Relaxed point defects in PbBr2 (P-3m1)

Each is one defect in a periodic cell, named by the atoms that it adds and removes. Nearby atoms may have rearranged, and its site needn't be the most stable one. Unless it was free, the lattice is the bulk crystal's, which may come from another functional.

One interstitial H atom (Br36HPb18, charge +1), relaxed in r2SCAN+rVV10:
55
Lattice="-13.1974 0 0 -6.5987 -11.4292 0 -6.5987 3.8097 12.5748" pbc="T T T"
Pb -13.219 -0.11 0.01
Pb -17.54 -7.602 0.124
Pb -10.995 -3.821 0.113
Pb -6.637 -3.84 0.084
Pb -4.45 -0.05 0.163
Br -15.324 -9.104 1.576
Br -10.944 -8.742 1.641
Br -8.824 -5.308 1.64
Br -13.399 -5.057 1.563
Br -4.202 -4.959 1.618
Br -2.159 -1.557 1.641
Br -10.84 -1.172 1.603
Br -6.887 -1.216 1.622
Br -6.903 -8.881 1.822
H -7.762 -9.578 3.099
Br -15.237 1.15 4.389
Br -17.716 -10.034 4.601
Br -13.101 -10.017 4.56
Br -15.367 -6.55 4.583
Br -19.611 -6.184 4.646
Br -11.135 -6.165 4.65
Br -4.662 -2.488 4.568
Br -12.902 -2.423 4.624
Br -8.769 -2.731 4.698
Pb -15.364 -3.781 5.95
Pb -8.794 0.052 6.044
Pb -8.775 -7.524 6.119
Pb -4.489 -0.016 6.275
Pb -17.543 -7.577 6.399
Pb -13.182 -7.575 6.371
Pb -19.759 -3.811 6.441
Pb -13.075 -0.007 6.429
Pb -10.976 -3.79 6.458
Br -15.428 -1.396 7.797
Br -10.803 -8.866 7.866
Br -19.937 -8.787 7.911
Br -17.324 -4.948 7.901
Br -13.425 -4.941 7.9
Br -6.641 -1.05 7.922
Br -8.768 2.387 7.934
Br -8.777 -5.319 8.01
Br -10.815 -1.098 7.996
Br -17.727 -2.424 10.822
Br -15.478 -6.577 10.942
Br -19.565 -6.351 10.875
Br -11.245 -6.203 10.917
Br -22.155 -2.802 10.861
Br -15.412 1.023 10.874
Br -19.595 1.357 10.854
Br -11.21 1.396 10.92
Br -13.064 -2.536 10.953
Pb -22.021 -7.655 12.258
Pb -15.542 -3.798 12.28
Pb -8.825 -0.005 12.294
Pb -19.812 -3.852 12.564

One interstitial H atom (Br36HPb18, charge -1), relaxed in r2SCAN+rVV10:
55
Lattice="-13.1974 0 0 -6.5987 -11.4292 0 -6.5987 3.8097 12.5748" pbc="T T T"
Pb -6.594 -3.806 0.008
Pb -13.194 0.004 1.081
Br -15.222 -8.811 1.493
Br -11.173 -8.796 1.495
Br -13.183 -5.259 1.489
Br -8.787 -5.057 1.666
Br -4.41 -5.061 1.677
Br -6.602 -1.276 1.653
Br -10.657 -1.449 1.822
Br -2.531 -1.436 1.84
Br -6.612 -8.522 1.861
H -13.2 -0.001 3.141
Br -17.255 -10.004 4.438
Br -13.173 -2.916 4.422
Br -9.146 -9.983 4.456
Br -15.368 -6.375 4.606
Br -11.014 -6.372 4.627
Br -6.597 1.279 4.643
Br -19.812 -6.167 4.785
Br -17.772 -2.614 4.786
Br -8.629 -2.629 4.792
Pb -13.201 -0.007 5.189
Pb -22.008 -7.636 6.346
Pb -17.584 -7.638 6.314
Pb -13.198 -7.624 6.29
Pb -15.381 -3.818 6.304
Pb -11.004 -3.819 6.332
Pb -17.599 0.003 6.366
Pb -8.801 -0.001 6.357
Pb -19.791 -3.82 6.633
Br -13.185 2.303 7.646
Br -15.189 -1.18 7.651
Br -11.207 -1.167 7.654
Br -15.406 -8.881 8.01
Br -11.004 -8.884 8.026
Br -13.208 -5.075 7.998
Br -17.425 -5.175 8.087
Br -8.948 -5.164 8.114
Br -6.606 -1.12 8.132
Br -19.785 -6.504 10.73
Br -17.438 -2.463 10.744
Br -8.969 -2.45 10.761
Br -15.377 1.262 10.839
Br -13.194 -2.538 10.867
Br -11 1.266 10.854
Br -15.19 -6.453 11.211
Br -24.402 -6.445 11.204
Br -19.801 1.511 11.206
Pb -19.799 -3.8 12.218
Pb -21.991 -7.623 12.497
Pb -17.597 -7.62 12.513
Pb -15.391 -3.8 12.537
Pb -11.012 -3.802 12.548
Pb -17.58 0.013 12.508
Pb -8.808 0.016 12.531

One interstitial H atom (Br36HPb18, atomic moments summing to 0.5 μB), loosely relaxed in r2SCAN+rVV10:
55
Lattice="-13.1974 0 0 -6.5987 -11.4292 0 -6.5987 3.8097 12.5748" pbc="T T T"
Pb -4.417 -7.581 0.027
Pb -2.239 -3.811 0.012
Pb -13.189 0.002 0.398
Br -15.187 -8.808 1.455
Br -11.198 -8.775 1.464
Br -13.171 -5.298 1.453
Br -8.807 -5.066 1.676
Br -4.41 -5.064 1.709
Br -6.612 -1.263 1.672
Br -6.615 -8.656 1.835
Br -10.758 -1.401 1.773
Br -2.406 -1.375 1.822
H -13.204 -0.001 3.148
Br -17.375 -10.065 4.462
Br -9.036 -10.032 4.501
Br -13.168 -2.778 4.453
Br -15.373 -6.369 4.575
Br -10.997 -6.358 4.616
Br -6.594 1.266 4.623
Br -19.823 -6.126 4.821
Br -17.808 -2.624 4.82
Br -8.607 -2.649 4.824
Pb -13.202 -0.003 5.873
Pb -17.555 -7.618 6.26
Pb -13.198 -7.623 6.307
Pb -8.84 -7.611 6.324
Pb -15.381 -3.849 6.251
Pb -11.008 -3.841 6.302
Pb -8.78 0.015 6.309
Pb -4.429 0.021 6.335
Pb -19.791 -3.818 6.712
Br -15.189 -1.195 7.757
Br -11.205 -1.16 7.768
Br -13.17 2.318 7.751
Br -15.407 -8.876 7.972
Br -11.016 -8.879 8.005
Br -13.22 -5.082 7.966
Br -17.37 -5.205 8.087
Br -8.996 -5.179 8.136
Br -6.615 -1.058 8.142
Br -19.763 -6.568 10.72
Br -17.387 -2.455 10.724
Br -9.025 -2.419 10.764
Br -13.186 -2.534 10.901
Br -15.366 1.254 10.854
Br -10.999 1.265 10.896
Br -15.198 -6.455 11.091
Br -24.399 -6.426 11.095
Br -19.818 1.495 11.093
Pb -19.799 -3.805 12.144
Pb -17.553 -0.01 12.523
Pb -15.364 3.786 12.52
Pb -15.388 -3.779 12.57
Pb -13.196 0.003 12.571
Pb -11.016 3.793 12.562
